Relaxed structures from a DFT study of the aqueous cleavage of the Si-O bond of Si(OH)2F-OSi(OH)3 (a cluster model of SiO2) by OH⁻; 1 further explicit water

They can include metastable forms and fragments. Learned potentials proposed many of the starting structures.

The reactants' complex (1 F, 8 H, 8 O and 2 Si atoms, charge -1, singlet), relaxed in B3LYP-D4 in a continuum of water:
19
pbc="F F F"
O 2.079 2.377 0.964
Si 0.896 1.448 0.321
O 1.089 1.407 -1.3
O -0.483 2.179 0.793
O 0.97 -0.074 0.92
Si 0.201 -1.524 0.821
O 1.291 -2.672 0.372
O -1.071 -1.514 -0.105
F -0.17 -1.855 2.373
O -2.613 0.603 0.296
O -0.497 -0.441 -2.463
H 2.998 2.181 0.728
H 0.546 0.742 -1.807
H -1.326 1.667 0.65
H 2.143 -2.699 0.832
H -2.106 -0.254 0.158
H -3.177 0.446 1.068
H -0.753 -0.928 -1.622
H -0.017 -1.089 -2.999

The products' complex (1 F, 8 H, 8 O and 2 Si atoms, charge -1, singlet), relaxed in B3LYP-D4 in a continuum of water:
19
pbc="F F F"
O 1.561 -1.39 -0.223
Si 1.925 -0.027 0.644
O 1.267 -0.076 2.137
O 3.555 -0.001 0.797
O 1.401 1.223 -0.245
Si -1.676 -0.092 -1.498
O -0.571 -1.208 -1.962
O -2.354 0.367 -2.928
F -2.859 -0.916 -0.721
O -1.15 1.057 -0.55
O -1.296 0.718 2.069
H 1.661 -2.255 0.203
H 0.305 0.183 2.203
H 3.953 0.627 1.417
H 0.202 -1.338 -1.366
H -3.052 1.037 -2.897
H 0.393 1.233 -0.413
H -1.339 0.851 1.073
H -1.926 0.007 2.259

An intermediate (1 F, 8 H, 8 O and 2 Si atoms, charge -1, singlet), relaxed in B3LYP-D4 in a continuum of water:
19
pbc="F F F"
O 2.378 -0.888 2.027
Si 1.351 -0.885 0.738
O 2.23 -0.687 -0.645
O 0.686 -2.378 0.825
O 0.244 0.28 0.813
Si -0.592 1.437 -0.184
O -0.559 2.604 1.025
O -1.919 0.39 -0.313
F -1.443 2.592 -1.176
O 0.631 1.37 -1.354
O -1.766 -2.309 -0.313
H 3.015 -0.161 2.086
H 1.85 0.057 -1.168
H -0.207 -2.456 0.397
H -0.102 2.281 1.815
H -2.636 0.753 -0.852
H 0.463 1.919 -2.132
H -1.86 -1.321 -0.352
H -1.764 -2.599 -1.238

An intermediate (1 F, 8 H, 8 O and 2 Si atoms, charge -1, singlet), relaxed in B3LYP-D4 in a continuum of water:
19
pbc="F F F"
O -0.754 -2.328 0.746
Si -0.116 -0.853 1.143
O 1.351 -0.741 0.527
O -0.24 -0.648 2.78
O -1.063 0.349 0.546
Si -1.034 1.55 -0.583
O -0.598 3.089 -0.121
O -1.176 1.116 -2.181
F -2.687 1.86 -0.469
O 0.917 1.289 -0.796
O 2.303 -2.632 -1.099
H -1.604 -2.568 1.144
H 1.247 0.418 -0.248
H 0.195 -1.305 3.344
H -1.353 3.667 0.066
H -0.335 0.909 -2.612
H 1.434 2.049 -0.488
H 1.921 -1.943 -0.485
H 1.592 -3.278 -1.214
